Relaxed structures from a DFT study of gaseous VO(OiPr)3; name: triisopropoxooxovanadium

They can include metastable forms and fragments. An ion may have rearranged or come apart. Learned potentials proposed many of the starting structures.

The neutral form of VO(OiPr)3 (9 C, 21 H, 4 O and 1 V atoms, singlet), relaxed in ωB97X-D3(BJ):
35
pbc="F F F"
V 0.272 -0.186 0.568
O -0.387 0.252 -0.78
C 1.676 -2.244 -1.827
C 2.501 -1.297 -0.964
C 2.889 -0.016 -1.692
O 1.798 -0.987 0.239
H 0.758 -1.744 -2.173
H 1.395 -3.14 -1.253
H 2.253 -2.562 -2.71
H 3.419 -1.817 -0.635
H 1.988 0.517 -2.034
H 3.46 0.647 -1.024
H 3.512 -0.246 -2.571
C -3.112 -0.697 1.022
C -2.088 -1.821 1.112
C -2.025 -2.671 -0.152
O -0.797 -1.29 1.414
H -4.125 -1.107 0.885
H -2.885 -0.04 0.167
H -3.102 -0.093 1.942
H -2.34 -2.47 1.97
H -2.995 -3.158 -0.338
H -1.256 -3.451 -0.051
H -1.779 -2.043 -1.022
C -1.166 2.893 1.224
C 0.326 2.623 1.374
C 1.144 3.136 0.196
O 0.558 1.228 1.567
H -1.719 2.484 2.083
H -1.359 3.976 1.168
H -1.548 2.424 0.303
H 0.687 3.105 2.3
H 2.209 2.894 0.333
H 0.796 2.674 -0.742
H 1.044 4.229 0.102

The cation of VO(OiPr)3 (9 C, 21 H, 4 O and 1 V atoms, charge +1, doublet), relaxed in ωB97X-D3(BJ):
35
pbc="F F F"
V 0.083 -0.167 0.491
O -0.621 0.372 -0.782
C 1.9 -2.335 -1.602
C 2.491 -1.074 -0.991
C 2.6 0.089 -1.959
O 1.663 -0.706 0.148
H 0.911 -2.124 -2.042
H 1.799 -3.126 -0.846
H 2.559 -2.704 -2.402
H 3.472 -1.296 -0.542
H 1.613 0.351 -2.372
H 3.04 0.972 -1.473
H 3.254 -0.194 -2.798
C -3.237 -0.931 1.07
C -2.156 -1.996 1.011
C -2.112 -2.766 -0.298
O -0.856 -1.378 1.232
H -4.228 -1.404 1.002
H -3.139 -0.227 0.229
H -3.19 -0.378 2.021
H -2.259 -2.693 1.858
H -3.054 -3.316 -0.436
H -1.287 -3.494 -0.298
H -1.99 -2.078 -1.151
C -1.014 3.279 1.202
C 0.435 2.663 1.498
C 1.408 2.92 0.367
O 0.139 1.355 1.735
H -1.694 3.081 2.039
H -0.832 4.358 1.097
H -1.396 2.851 0.266
H 0.725 3.123 2.463
H 2.369 2.428 0.583
H 1.016 2.546 -0.591
H 1.588 4.001 0.271

The anion of VO(OiPr)3 (9 C, 21 H, 4 O and 1 V atoms, charge -1, doublet), relaxed in ωB97X-D3(BJ):
35
pbc="F F F"
V 1.45 -0.388 0.41
O 2.814 0.358 0.798
C -1.655 2.165 1.35
C -0.175 1.771 1.354
C 0.734 2.998 1.239
O 0.066 0.884 0.298
H -1.902 2.658 0.395
H -1.895 2.856 2.177
H -2.29 1.27 1.443
H 0.045 1.282 2.33
H 0.514 3.537 0.301
H 0.59 3.692 2.087
H 1.785 2.672 1.214
C -1.199 -1.743 2.755
C -0.369 -2.382 1.638
C -1.13 -2.381 0.308
O 0.871 -1.738 1.54
H -2.153 -2.279 2.909
H -1.423 -0.696 2.498
H -0.633 -1.751 3.7
H -0.18 -3.441 1.92
H -1.366 -1.346 0.011
H -0.508 -2.822 -0.485
H -2.071 -2.953 0.391
C 1.436 0.974 -2.825
C 0.698 -0.298 -2.401
C 0.526 -1.269 -3.573
O 1.388 -0.947 -1.371
H 2.452 0.721 -3.176
H 1.527 1.648 -1.96
H 0.901 1.505 -3.633
H -0.31 0.005 -2.049
H -0.012 -2.171 -3.24
H 1.514 -1.582 -3.951
H -0.04 -0.808 -4.402
